Relaxed point defects in Ho2Se3O9 (P63/m)

Each is one defect in a periodic cell, named by the atoms that it adds and removes. Nearby atoms may have rearranged, and its site needn't be the most stable one. Unless it was free, the lattice is the bulk crystal's, which may come from another functional.

O in place of one Se atom (Ho12O55Se17, charge +2), loosely relaxed in r2SCAN:
84
Lattice="8.5261 0 -8.1026 -4.2631 7.3838 -8.1026 4.2631 7.3838 8.1026" pbc="T T T"
O 1.338 6.425 -11.73
O 4.761 10.341 -11.732
O 6.664 5.495 -11.544
Se 5.122 9.595 -10.267
O 6.849 9.744 -10.269
Se 5.671 5.535 -10.17
Se 1.893 7.003 -10.248
O 5.082 3.917 -10.138
O 0.812 8.343 -10.054
O 1.252 5.909 -9.143
O 4.687 10.739 -9.11
O 6.772 5.499 -8.898
Ho 8.335 9.834 -8.424
Ho 0.135 9.749 -8.345
Ho 4.125 12.365 -7.823
Ho 8.515 5 -7.745
O 7.793 11.78 -7.633
O 6.214 2.032 -7.522
O -0.717 7.467 -7.433
O 7.017 8.591 -7.269
O 1.934 9.077 -7.321
O 4.031 4.373 -7.151
O -1.007 7.798 -6.191
Se 7.347 12.593 -6.224
Se 7.125 2.068 -6.103
O 7.55 3.743 -6.064
O 0.774 5.887 -6.107
O 3.237 11.005 -6.082
O 5.682 12.132 -6.135
O 1.615 4.701 -6.027
O 7.842 6.417 -6.021
Se 6.605 7.621 -5.952
O -0.748 9.087 -5.954
Se 2.92 9.321 -5.968
Se 3.45 5.204 -5.844
O 7.983 11.635 -4.99
O 5.946 2.038 -4.892
O 1.831 9.254 -4.678
O 7.11 8.513 -4.617
O 3.744 4.271 -4.509
Ho 4.177 12.349 -4.397
Ho 8.487 4.976 -4.32
Ho -0.007 4.771 -4.208
Ho 0.003 9.887 -3.701
Ho 8.472 9.958 -3.735
Ho 4.248 2.264 -3.643
O 2.326 12.799 -3.354
O 4.707 10.598 -3.254
O 0.636 3.036 -3.183
O 6.665 5.322 -3.224
O 1.294 6.197 -3.238
O 9.793 6.265 -3.195
O 0.755 11.131 -2.069
Se 1.231 12.803 -2.077
Se 5.514 5.325 -1.993
Se 1.831 7.201 -1.992
O 0.598 8.418 -2.027
O 9.18 8.557 -2.03
Se 5.288 9.61 -2.012
O 6.935 10.122 -1.96
O 5.123 3.63 -1.935
Se 10.3 7.244 -1.92
Se 0.993 2.103 -1.816
O 2.72 2.213 -1.788
O 2.234 12.804 -0.724
O 6.434 5.458 -0.589
O 1.4 6.37 -0.59
O 9.683 6.476 -0.555
O 4.665 10.336 -0.615
O 0.593 3.108 -0.532
Ho 8.564 9.914 -0.303
Ho 4.086 12.25 0.188
O 3.684 4.155 0.712
O 7.229 8.657 0.806
O 1.631 9.583 0.779
Se 3.243 5.162 1.993
O 7.713 6.363 2.008
Se 6.588 7.671 2.013
Se 2.761 9.472 2.019
O 1.553 4.875 2.065
O 3.344 11.119 2.053
O 3.758 4.312 3.361
O 7.041 8.463 3.433
O 1.853 9.457 3.433

O in place of one Se atom (Ho12O55Se17, charge -2), loosely relaxed in r2SCAN:
84
Lattice="8.5261 0 -8.1026 -4.2631 7.3838 -8.1026 4.2631 7.3838 8.1026" pbc="T T T"
O 6.737 5.402 -11.251
O 1.302 6.301 -11.279
O 5.217 3.581 -10.118
O 6.94 10.164 -10.136
Se 5.581 5.276 -10.047
Se 1.826 7.265 -9.982
Se 5.308 9.612 -10.023
O 0.555 8.442 -9.942
O 6.493 5.337 -8.624
O 1.464 6.335 -8.636
O 4.933 10.174 -8.468
Ho 8.47 4.884 -7.838
Ho -0.108 5.02 -7.757
Ho 4.4 12.178 -7.777
O 7.36 8.392 -7.543
O 1.933 9.587 -7.546
O 3.815 4.189 -7.433
O 8.199 11.502 -7.316
O 6.018 1.81 -7.22
O -1.018 9.374 -6.48
Se 6.682 7.586 -6.228
O 7.644 3.537 -6.07
O 1.575 4.458 -6.105
Se 3.173 5.035 -6.108
O -0.602 6.143 -6.149
O 7.793 6.276 -6.089
Se 2.819 9.385 -6.117
O 5.994 12.186 -6.053
Se 7.142 1.887 -5.959
O 3.522 10.969 -6.021
Se 7.696 12.483 -6.042
O -1.58 8.536 -5.438
O 7.122 8.526 -4.892
O 1.687 9.442 -4.885
O 3.837 4.201 -4.787
O 8.129 11.626 -4.654
O 6.179 1.958 -4.569
O -2.402 9.414 -4.597
Ho -0.136 5.008 -4.533
Ho 8.507 4.842 -4.397
Ho 4.404 12.283 -4.342
Ho -0.322 9.878 -4.03
Ho 8.548 9.692 -3.749
O 2.412 12.784 -3.653
Ho 4.258 2.452 -3.632
O 1.43 6.292 -3.613
O 9.901 6.244 -3.485
O 0.509 3.041 -3.434
O 6.646 5.458 -3.412
O 4.781 10.481 -3.246
O 8.766 3.378 -2.858
O 0.445 8.366 -2.291
O 0.898 11.067 -2.285
Se 1.39 12.719 -2.309
Se 1.703 7.178 -2.22
Se 0.972 2.177 -2.086
Se 10.453 7.053 -2.114
O 5.136 3.803 -1.978
Se 5.735 5.42 -1.991
O 9.253 8.288 -2.012
O 6.997 9.801 -2.02
O 2.654 2.604 -1.924
Se 5.281 9.523 -1.939
O 1.101 6.178 -0.987
O 2.471 12.74 -1.021
O 0.331 3.028 -0.766
O 6.9 5.327 -0.771
O 10.023 6.056 -0.823
O 4.855 10.402 -0.592
Ho 0.088 9.813 -0.501
Ho 8.535 9.723 -0.291
Ho 4.188 2.612 -0.145
O 1.92 9.158 0.49
O 3.848 4.663 0.599
O 7.13 8.388 0.699
O 1.547 4.845 1.929
Se 2.868 9.257 1.896
O 3.22 10.92 1.947
Se 3.186 5.405 1.976
O 8.054 6.308 1.99
Se 6.779 7.469 2.069
O 1.727 9.149 3.154
O 3.811 4.558 3.294
O 7.32 8.428 3.351

O in place of one Se atom (Ho12O55Se17, charge -6), loosely relaxed in r2SCAN:
84
Lattice="8.5261 0 -8.1026 -4.2631 7.3838 -8.1026 4.2631 7.3838 8.1026" pbc="T T T"
O 6.17 8.549 -11.78
O 6.8 5.32 -11.292
O 1.339 6.233 -11.34
Se 5.455 9.364 -10.375
O 5.194 3.68 -10.081
Se 5.615 5.376 -10.131
Se 1.779 7.28 -10.064
O 6.988 10.213 -10.141
O 0.402 8.309 -9.998
O 6.463 5.569 -8.675
O 1.592 6.308 -8.699
O 4.86 10.335 -8.709
Ho 8.4 4.891 -7.837
Ho 4.345 12.025 -7.808
Ho 0.072 5.077 -7.597
O 1.731 9.516 -7.472
O 4.019 4.168 -7.384
O 7.44 8.568 -7.358
O 8.231 11.643 -7.313
O 6.093 1.693 -7.213
O -0.866 9.277 -6.163
O 7.494 3.591 -6.072
Se 3.34 5.035 -6.089
Se 6.665 7.719 -6.139
Se 2.721 9.324 -6.14
O 1.8 4.335 -6.037
O 7.654 6.323 -6.036
O 3.423 10.948 -5.995
O 5.958 12.073 -6.028
Se 7.622 12.519 -6.015
Se 7.169 1.897 -5.911
O -0.22 6.144 -5.93
O 3.144 1.181 -4.89
O 4.111 4.344 -4.754
O 7.11 8.554 -4.727
O 1.785 9.307 -4.739
O 6.165 1.893 -4.564
O 8.141 11.661 -4.647
Ho 4.316 12.252 -4.352
Ho 0.083 4.826 -4.318
Ho 8.386 4.854 -4.331
Ho -0.464 9.532 -4.228
O 0.403 2.812 -3.665
Ho 8.622 9.756 -3.727
Ho 4.216 2.506 -3.559
O 2.437 12.927 -3.536
O 9.802 6.262 -3.441
O 8.868 3.172 -3.229
O 6.661 5.575 -3.207
O 1.529 6.133 -3.236
O 4.821 10.524 -3.158
O 2.568 2.909 -2.262
O 0.565 8.374 -2.187
Se 10.468 7.009 -2.087
O 1.055 11.226 -2.063
Se 1.535 12.854 -2.09
Se 0.985 2.134 -2.002
O 5.272 3.694 -1.96
Se 1.794 7.194 -1.964
O 9.427 8.399 -2.028
O 7.064 9.819 -1.99
Se 5.643 5.345 -1.857
Se 5.351 9.555 -1.872
O 0.126 3.412 -1.148
O 2.75 12.858 -0.926
O 9.917 6.139 -0.766
O 6.739 5.408 -0.574
O 1.162 6.379 -0.615
Ho 0.036 9.915 -0.566
O 4.97 10.424 -0.505
O 1.701 1.543 -0.404
Ho 8.653 9.711 -0.285
Ho 3.676 2.289 -0.001
O 1.974 9.308 0.42
O 3.592 4.491 0.592
O 7.205 8.361 0.598
Se 2.875 9.356 1.853
O 1.387 4.785 2.014
Se 3.075 5.236 2.019
O 8.063 6.33 2.044
Se 6.834 7.523 2.028
O 3.229 11.017 1.966
O 1.663 9.202 3.047
O 3.641 4.389 3.358

O in place of one Se atom (Ho12O55Se17, charge +1, atomic moments summing to 0.9 μB), loosely relaxed in r2SCAN:
84
Lattice="8.5261 0 -8.1026 -4.2631 7.3838 -8.1026 4.2631 7.3838 8.1026" pbc="T T T"
O 1.354 6.426 -11.68
O 4.735 10.339 -11.719
O 6.66 5.512 -11.526
Se 5.122 9.587 -10.264
O 6.847 9.718 -10.308
Se 1.898 7.037 -10.204
O 5.095 3.91 -10.135
Se 5.671 5.533 -10.149
O 0.756 8.322 -10.011
O 1.337 5.912 -9.09
O 4.733 10.737 -9.095
O 6.778 5.491 -8.883
Ho 0.037 9.723 -8.264
Ho -0.164 4.944 -7.887
Ho 4.142 12.356 -7.807
Ho 8.538 4.999 -7.737
O 7.806 11.753 -7.641
O 6.203 2.014 -7.497
O -0.789 7.504 -7.474
O 7.03 8.578 -7.305
O 1.916 9.184 -7.337
O 4.039 4.357 -7.157
O -1.042 7.783 -6.183
Se 7.382 12.593 -6.237
Se 7.136 2.063 -6.089
O 7.548 3.742 -6.071
O 3.289 11.017 -6.068
O 5.714 12.155 -6.129
O 1.619 4.621 -6.026
O 0.786 5.848 -6.046
O 7.841 6.422 -6.019
Se 6.606 7.627 -5.977
O -0.898 9.131 -5.956
Se 2.93 9.336 -5.995
Se 3.42 5.171 -5.855
O 8.009 11.64 -4.99
O 5.972 2.037 -4.86
O 1.876 9.281 -4.674
O 7.101 8.53 -4.643
O 3.765 4.261 -4.514
Ho 4.202 12.355 -4.391
Ho 8.48 4.965 -4.327
Ho -0.013 4.781 -4.207
Ho -0.014 9.843 -3.801
Ho 8.459 9.961 -3.733
Ho 4.266 2.272 -3.607
O 2.329 12.801 -3.39
O 0.575 2.985 -3.232
O 6.649 5.284 -3.232
O 1.319 6.123 -3.169
O 9.783 6.254 -3.193
O 4.722 10.618 -3.235
O 0.583 8.39 -2.072
O 0.745 11.098 -2.133
Se 1.241 12.761 -2.109
Se 5.518 5.299 -1.975
Se 1.831 7.198 -1.971
O 9.18 8.547 -2.033
Se 5.277 9.638 -1.975
O 5.13 3.609 -1.887
Se 10.309 7.239 -1.929
O 6.939 10.115 -1.945
Se 0.981 2.103 -1.848
O 2.697 2.272 -1.826
O 2.242 12.736 -0.757
O 0.567 3.128 -0.58
O 6.476 5.471 -0.6
O 9.705 6.471 -0.557
O 4.669 10.39 -0.589
O 1.4 6.419 -0.539
Ho -0.183 9.829 -0.379
Ho 8.565 9.906 -0.301
O 3.699 4.23 0.684
O 7.224 8.661 0.808
O 1.625 9.572 0.75
Se 3.244 5.192 1.995
O 7.744 6.379 2.011
Se 6.606 7.672 2.029
Se 2.747 9.495 2
O 3.288 11.154 2.049
O 1.554 4.862 2.073
O 3.783 4.315 3.339
O 7.07 8.475 3.439
O 1.82 9.441 3.404

O in place of one Se atom (Ho12O55Se17, charge -1, atomic moments summing to 0.9 μB), loosely relaxed in r2SCAN:
84
Lattice="8.5261 0 -8.1026 -4.2631 7.3838 -8.1026 4.2631 7.3838 8.1026" pbc="T T T"
O 1.329 6.299 -11.325
O 4.631 10.55 -11.324
O 6.753 5.419 -11.247
O 6.968 9.999 -10.247
O 5.158 3.658 -10.122
Se 5.3 9.577 -10.117
Se 5.587 5.334 -10.049
Se 1.868 7.233 -10.02
O 0.615 8.434 -9.977
O 1.472 6.312 -8.679
O 4.888 10.39 -8.698
O 6.503 5.353 -8.628
Ho 8.456 4.87 -7.834
Ho 4.392 12.301 -7.79
Ho -0.105 5.053 -7.734
O 7.218 8.417 -7.573
O 1.947 9.5 -7.48
O 3.826 4.218 -7.376
O 8.116 11.551 -7.388
O 6.011 1.822 -7.285
O -0.773 9.253 -6.259
Se 6.661 7.59 -6.214
O 7.563 3.585 -6.072
O 1.565 4.492 -6.092
Se 3.164 5.07 -6.069
O -0.558 6.25 -6.13
O 7.834 6.325 -6.115
Se 2.944 9.392 -6.119
O 3.546 11.004 -6.079
O 5.953 12.257 -6.082
Se 7.656 12.54 -6.101
Se 7.082 1.925 -5.989
O -1.808 8.408 -5.857
O 7.134 8.56 -4.916
O 1.881 9.418 -4.815
O 3.802 4.244 -4.73
O 8.107 11.67 -4.727
O 6.076 1.963 -4.633
Ho -0.117 5.056 -4.514
O -1.927 8.489 -4.533
Ho 8.439 4.902 -4.404
Ho 4.373 12.323 -4.362
Ho -0.053 9.818 -3.936
Ho 8.505 9.773 -3.751
Ho 4.204 2.449 -3.651
O 1.461 6.328 -3.584
O 2.384 12.774 -3.61
O 9.841 6.254 -3.462
O 6.615 5.445 -3.361
O 0.591 3.173 -3.348
O 4.766 10.497 -3.31
Se 1.375 12.739 -2.256
Se 1.811 7.131 -2.16
O 0.616 8.385 -2.204
O 0.921 11.066 -2.21
Se 0.96 2.183 -2.064
Se 10.412 7.133 -2.141
Se 5.675 5.421 -1.964
O 9.194 8.346 -2.037
Se 5.243 9.572 -1.969
O 6.955 9.865 -2.025
O 2.665 2.493 -1.853
O 5.125 3.781 -1.948
O 1.157 6.138 -0.95
O 2.452 12.82 -0.97
O 10.017 6.163 -0.82
O 0.361 2.973 -0.686
O 6.82 5.379 -0.729
O 4.776 10.472 -0.648
Ho 0.051 9.799 -0.452
Ho 8.496 9.777 -0.299
Ho 4.28 2.548 -0.219
O 1.836 9.201 0.615
O 3.813 4.496 0.663
O 7.09 8.453 0.711
O 1.523 4.719 1.974
Se 3.162 5.27 2.024
O 7.982 6.359 2
Se 2.853 9.323 1.969
O 3.193 10.995 1.981
Se 6.704 7.519 2.059
O 3.751 4.402 3.347
O 1.772 9.219 3.275
O 7.207 8.46 3.369

Ho in place of one Se atom (Ho13O54Se17, charge -1), loosely relaxed in r2SCAN:
84
Lattice="8.5261 0 -8.1026 -4.2631 7.3838 -8.1026 4.2631 7.3838 8.1026" pbc="T T T"
O 6.606 5.402 -11.604
O 1.388 6.257 -11.515
Se 5.654 5.383 -10.211
Se 1.829 7.16 -10.152
O 0.623 8.391 -10.159
O 5.241 3.701 -10.14
Se 5.294 9.616 -10.118
O 6.917 10.197 -10.029
O 6.762 5.494 -8.943
O 1.321 6.2 -8.864
O 4.65 10.318 -8.716
Ho 8.559 4.979 -7.829
Ho 4.21 12.213 -7.772
Ho -0.004 4.911 -7.724
O -1.638 8.685 -7.679
O 3.919 4.346 -7.463
O 6.164 1.887 -7.404
O 7.129 8.559 -7.391
O 1.726 9.32 -7.352
O 8.095 11.704 -7.314
Se 7.219 1.992 -6.093
O 7.621 3.664 -6.114
O 1.681 4.555 -6.093
Se 3.285 5.157 -6.12
O -0.551 6.139 -6.057
O 7.839 6.387 -6.104
Ho -2.12 7.516 -6.088
Se 6.632 7.62 -6.084
O 5.811 12.077 -6.054
Se 2.768 9.332 -6.033
O 3.287 10.995 -6.028
Se 7.462 12.546 -6.003
O 6.203 1.91 -4.754
O 3.963 4.315 -4.823
O 7.129 8.521 -4.747
O 1.746 9.315 -4.697
O 8.021 11.685 -4.668
O -1.686 8.716 -4.495
Ho 0.026 4.879 -4.417
Ho 8.521 4.966 -4.387
Ho 4.226 12.271 -4.327
Ho -0.18 9.86 -3.753
Ho 4.334 2.476 -3.745
Ho 8.538 9.795 -3.714
O 0.429 2.9 -3.458
O 6.681 5.529 -3.382
O 9.917 6.274 -3.369
O 1.316 6.214 -3.29
O 4.771 10.441 -3.322
O 8.912 3.222 -3.222
O 2.544 12.855 -3.137
O 2.714 2.781 -2.155
Se 1.08 2.216 -2.061
O 5.255 3.735 -2.071
Se 5.651 5.404 -2.045
Se 10.388 7.119 -1.991
Se 1.804 7.237 -2.041
O 0.539 8.411 -2.024
O 9.195 8.371 -1.992
Se 5.311 9.537 -2
O 6.988 9.981 -1.99
O 0.917 11.158 -1.971
Se 1.379 12.809 -1.912
O 0.458 3.222 -0.85
O 6.72 5.455 -0.735
O 9.854 6.153 -0.714
O 1.418 6.353 -0.654
O 4.731 10.384 -0.674
O 2.3 12.845 -0.49
Ho 4.128 2.444 -0.314
Ho 8.576 9.837 -0.314
Ho 0.005 9.864 -0.313
O 3.805 4.395 0.66
O 7.228 8.495 0.703
O 1.839 9.267 0.661
O 1.566 4.818 2.01
Se 3.246 5.262 1.99
O 7.859 6.31 2.033
Se 6.706 7.595 2.03
Se 2.863 9.255 2.004
O 3.375 10.887 2.02
O 3.83 4.408 3.32
O 7.253 8.498 3.34
O 1.773 9.258 3.297

Ho in place of one Se atom (Ho13O54Se17, charge -2, atomic moments summing to 0.7 μB), loosely relaxed in r2SCAN:
84
Lattice="8.5261 0 -8.1026 -4.2631 7.3838 -8.1026 4.2631 7.3838 8.1026" pbc="T T T"
O 6.654 5.431 -11.594
O 1.425 6.218 -11.436
Se 5.646 5.419 -10.241
Se 5.297 9.594 -10.17
O 5.295 3.727 -10.129
Se 1.845 7.185 -10.12
O 0.545 8.323 -10.12
O 6.902 10.224 -10.026
O 6.693 5.619 -8.932
O 1.468 6.228 -8.785
O 4.604 10.216 -8.759
Ho 8.471 5.035 -7.807
Ho 0.072 4.911 -7.74
Ho 4.321 12.134 -7.726
O -1.805 8.604 -7.63
O 6.186 1.829 -7.384
O 3.986 4.263 -7.376
O 8.267 11.899 -7.376
O 7.27 8.687 -7.302
O 1.558 9.263 -7.273
O 7.531 3.697 -6.098
O 1.742 4.616 -6.053
Se 3.371 5.143 -6.069
O -0.549 6.112 -6.068
O 7.71 6.405 -6.073
Se 6.628 7.752 -6.062
O 5.738 11.965 -6.106
Se 7.203 2.007 -6.049
Ho -2.162 7.426 -5.999
Se 2.684 9.293 -6.021
O 3.184 10.944 -6.028
Se 7.787 12.789 -6.005
O 6.171 1.911 -4.722
O 3.985 4.326 -4.727
O 7.131 8.544 -4.661
O 8.169 11.783 -4.681
O 1.722 9.225 -4.638
Ho 0.061 4.89 -4.415
Ho 8.43 4.995 -4.357
O -1.731 8.659 -4.436
Ho 4.395 12.212 -4.43
Ho -0.209 9.84 -3.756
Ho 8.584 9.885 -3.754
Ho 4.297 2.436 -3.7
O 0.368 2.879 -3.471
O 9.91 6.339 -3.51
O 2.509 12.832 -3.402
O 8.928 3.238 -3.253
O 4.774 10.412 -3.272
O 6.695 5.483 -3.19
O 1.273 6.213 -3.199
O 2.632 2.695 -2.145
Se 10.384 7.092 -2.08
O 9.272 8.417 -2.052
O 0.903 11.197 -2.074
Se 1.488 12.818 -2.07
Se 0.969 2.225 -2.038
O 5.206 3.656 -1.99
Se 1.758 7.273 -1.974
O 0.5 8.447 -1.986
Se 5.389 9.528 -1.977
O 7.053 10.033 -2.01
Se 5.617 5.326 -1.881
O 0.395 3.323 -0.883
O 9.759 6.1 -0.876
O 2.539 12.753 -0.743
O 1.362 6.414 -0.571
O 4.845 10.357 -0.622
O 6.627 5.352 -0.541
Ho 3.994 2.342 -0.274
Ho 8.616 9.802 -0.33
Ho 0.027 10.026 -0.323
O 3.635 4.328 0.604
O 7.242 8.454 0.628
O 1.901 9.363 0.553
Se 3.158 5.217 1.95
Se 2.883 9.271 1.924
O 1.465 4.832 2.014
O 7.935 6.327 2.007
Se 6.746 7.558 1.979
O 3.455 10.88 2.003
O 1.758 9.275 3.189
O 3.748 4.338 3.258
O 7.261 8.532 3.26

Se in place of one O atom (Ho12O53Se19, charge +2), loosely relaxed in r2SCAN:
84
Lattice="8.5261 0 -8.1026 -4.2631 7.3838 -8.1026 4.2631 7.3838 8.1026" pbc="T T T"
O 6.667 5.41 -11.544
O 1.363 6.15 -11.367
O 5.112 3.805 -10.168
Se 5.622 5.45 -10.22
Se 5.287 9.631 -10.15
Se 1.922 7.068 -10.076
O 0.7 8.317 -10.071
O 6.951 10.082 -10.127
O 6.681 5.501 -8.905
O 4.688 10.482 -8.824
O 1.474 6.204 -8.694
Ho -0.112 9.556 -8.304
Ho 8.499 4.937 -7.896
Ho -0.028 4.872 -7.796
Ho 4.222 12.332 -7.815
O 8.026 11.893 -7.528
O 6.021 1.934 -7.347
O 3.976 4.362 -7.277
O -1.589 8.38 -7.312
O 1.765 9.239 -7.316
O 7.398 8.762 -7.186
O 7.875 6.361 -6.168
O 5.769 12.181 -6.153
Se 7.132 1.995 -6.088
O 7.584 3.665 -6.144
Se 3.292 5.3 -6.11
O -0.536 6.33 -6.055
Se 6.736 7.666 -6.111
O 3.252 11.068 -6.123
Se 7.446 12.627 -6.127
O 1.756 4.66 -5.954
Se 2.869 9.381 -6.045
Se -1.87 7.436 -5.938
O 3.016 1.288 -4.905
O 7.983 11.605 -4.898
O 6.162 2.01 -4.698
O -1.352 8.444 -4.694
O 1.877 9.344 -4.686
O 4.214 4.535 -4.556
O 7.127 8.299 -4.585
Ho 8.627 4.9 -4.535
Ho 4.232 12.303 -4.399
Ho 0.031 4.914 -4.315
Se 5.411 5.821 -3.935
Ho 8.51 9.848 -3.796
Ho 0.001 9.836 -3.731
Ho 4.332 2.311 -3.628
O 0.553 3.049 -3.369
O 8.984 3.165 -3.359
O 1.431 6.289 -3.36
O 4.71 10.468 -3.372
O 2.403 12.954 -3.421
O 9.674 6.297 -3.349
Se 10.334 7.17 -2.058
Se 5.291 9.577 -2.062
O 6.961 10.014 -2.075
O 0.943 11.194 -2.107
Se 1.409 12.856 -2.066
Se 0.986 2.123 -2.032
O 2.69 2.435 -1.991
Se 1.865 7.238 -2.025
O 0.611 8.422 -2.005
O 9.239 8.496 -2.041
O 5.083 3.635 -1.826
Se 5.116 5.295 -1.483
O 6.655 5.563 -0.914
O 2.51 12.821 -0.779
O 0.459 3.059 -0.734
O 1.419 6.254 -0.724
O 9.806 6.314 -0.714
O 4.784 10.456 -0.715
Ho 8.524 9.846 -0.369
Ho 0.065 10 -0.343
O 3.833 4.211 0.613
O 7.104 8.508 0.578
O 1.947 9.497 0.607
O 1.589 4.739 1.93
Se 3.278 5.141 1.929
O 7.825 6.399 1.982
Se 6.667 7.672 1.974
Se 2.911 9.373 1.983
O 3.481 11.009 2.063
O 3.781 4.265 3.262
O 1.81 9.35 3.259

Se in place of one O atom (Ho12O53Se19, charge -2), loosely relaxed in r2SCAN:
84
Lattice="8.5261 0 -8.1026 -4.2631 7.3838 -8.1026 4.2631 7.3838 8.1026" pbc="T T T"
O 6.61 5.442 -11.659
O 5.036 3.777 -10.32
Se 5.731 5.337 -10.218
Se 5.141 9.761 -10.212
O 6.839 10.109 -10.167
Se 1.899 7.041 -10.097
O 0.696 8.27 -10.122
O 6.94 5.009 -9.081
O 1.376 6.159 -8.758
O 4.631 10.452 -8.761
Ho 0.086 9.691 -8.351
Ho 8.306 9.721 -8.305
O 6.865 8.046 -8.201
Ho 8.661 4.908 -7.836
Ho 4.024 12.306 -7.757
Ho -0.001 4.824 -7.749
O -1.356 8.229 -7.551
O 7.907 11.737 -7.511
O 3.845 4.385 -7.424
O 6.144 2.095 -7.347
O 1.844 9.121 -7.216
Se 6.733 7.722 -6.507
O 7.94 6.47 -6.406
Se -1.815 7.478 -6.119
O 7.671 9.126 -6.074
O 5.699 12.074 -6.109
Se 7.366 12.534 -6.121
Se 7.216 2.147 -6.042
O 7.618 3.827 -6.021
O 1.606 4.631 -6.048
Se 3.252 5.167 -6.05
O -0.58 6.276 -6.023
O 3.264 10.964 -5.981
Se 2.881 9.288 -5.892
O -1.319 8.567 -4.916
O 3.871 4.256 -4.773
O 7.949 11.646 -4.811
O 2.971 1.191 -4.671
O 6.208 2.024 -4.692
O 1.825 9.297 -4.577
Ho 8.522 5.32 -4.404
Ho 0.015 4.813 -4.336
Ho 4.242 12.216 -4.314
Ho 8.325 9.671 -3.898
Se 6.713 7.303 -3.727
Ho -0.079 9.827 -3.668
Ho 4.377 2.5 -3.619
O 1.339 6.274 -3.44
O 4.8 10.305 -3.44
O 8.887 3.476 -3.288
O 10.114 6.372 -3.348
O 5.68 13.49 -3.311
O 0.462 3.143 -3.059
O 2.487 12.67 -3.143
Se 1.834 7.207 -2.12
O 2.763 2.554 -1.951
O 0.533 8.336 -2.02
O 9.352 8.544 -2.03
Se 5.298 9.496 -2.031
O 6.948 10.019 -1.994
Se 1.099 2.123 -1.867
Se 10.401 7.193 -1.901
O 0.873 11.007 -1.907
Se 1.358 12.654 -1.88
O 5.291 3.54 -1.841
Se 5.945 5.244 -1.622
O 1.502 6.186 -0.813
O 4.67 10.491 -0.798
O 9.586 6.279 -0.736
O 2.338 12.707 -0.508
O 0.654 2.881 -0.428
Ho 8.584 9.91 -0.377
O 6.186 5.389 0.139
O 1.775 9.363 0.669
O 7.342 8.547 0.772
O 3.578 3.904 0.921
Se 2.787 9.269 2.009
O 1.605 5.026 2.121
Se 3.335 5.117 2.053
Se 6.753 7.664 2.092
O 3.432 10.882 2.055
O 7.899 6.376 2.167
O 1.799 9.326 3.371
O 3.805 4.379 3.494

Se in place of one O atom (Ho12O53Se19, charge +3, atomic moments summing to 0.7 μB), loosely relaxed in r2SCAN:
84
Lattice="8.5261 0 -8.1026 -4.2631 7.3838 -8.1026 4.2631 7.3838 8.1026" pbc="T T T"
O 6.624 5.394 -11.602
O 1.35 6.103 -11.318
Se 5.612 5.408 -10.253
O 5.165 3.747 -10.187
Se 1.911 7.065 -10.07
O 0.725 8.357 -10.138
Se 5.271 9.608 -10.141
O 6.944 10.02 -10.092
O 6.706 5.518 -8.961
O 4.664 10.449 -8.813
O 1.399 6.292 -8.649
Ho -0.093 9.429 -8.338
Ho 8.502 4.977 -7.94
Ho -0.107 4.865 -7.831
Ho 4.216 12.286 -7.756
O 8.012 11.885 -7.516
O 6.086 2.011 -7.326
O 3.925 4.324 -7.348
O -1.632 8.401 -7.314
O 1.702 9.228 -7.223
O 7.546 8.764 -7.002
Se 3.167 5.357 -6.327
O 7.8 3.648 -6.176
O 1.665 4.691 -6.075
O -0.596 6.327 -6.079
O 7.867 6.293 -6.086
O 3.24 11.028 -6.065
O 5.767 12.129 -6.126
Se 7.442 12.592 -6.096
Se 7.161 2.048 -6.035
Se 6.772 7.637 -6.037
Se 2.858 9.344 -5.991
Se -1.912 7.445 -5.941
O 3.119 1.325 -4.926
O 7.987 11.562 -4.881
O 6.164 2.303 -4.687
O -1.365 8.442 -4.7
O 4.026 4.773 -4.586
Ho 8.859 4.89 -4.582
O 1.915 9.268 -4.598
O 7.071 8.195 -4.462
Ho -0.008 4.889 -4.355
Ho 4.231 12.267 -4.367
Se 4.815 6.229 -3.897
Ho 8.53 9.794 -3.814
Ho 0.008 9.779 -3.708
Ho 4.319 2.438 -3.635
O 0.601 3.003 -3.47
O 2.36 12.908 -3.462
O 9.92 6.296 -3.415
O 4.76 10.406 -3.402
O 9.03 3.183 -3.347
O 1.342 6.233 -3.305
Se 0.993 2.151 -2.074
O 9.318 8.458 -2.075
Se 5.328 9.56 -2.059
O 7.003 9.972 -2.075
O 0.889 11.183 -2.111
Se 1.357 12.847 -2.112
O 2.701 2.46 -1.991
Se 10.407 7.129 -2.021
Se 1.849 7.233 -2.037
O 0.576 8.394 -1.978
O 5.063 3.704 -1.787
Se 4.929 5.234 -1.1
O 0.453 3.161 -0.841
O 9.7 6.236 -0.787
O 4.818 10.498 -0.756
O 2.453 12.849 -0.824
O 1.531 6.289 -0.669
O 6.434 5.54 -0.517
Ho 8.575 9.785 -0.389
Ho 0.054 9.994 -0.314
O 4.008 4.259 0.501
O 2.006 9.508 0.486
O 7.16 8.456 0.571
O 1.758 4.8 1.832
Se 3.423 5.183 1.907
Se 2.902 9.359 1.906
O 7.893 6.391 2.032
Se 6.741 7.67 2
O 3.441 11.001 2.032
O 3.895 4.195 3.147
O 1.754 9.294 3.135
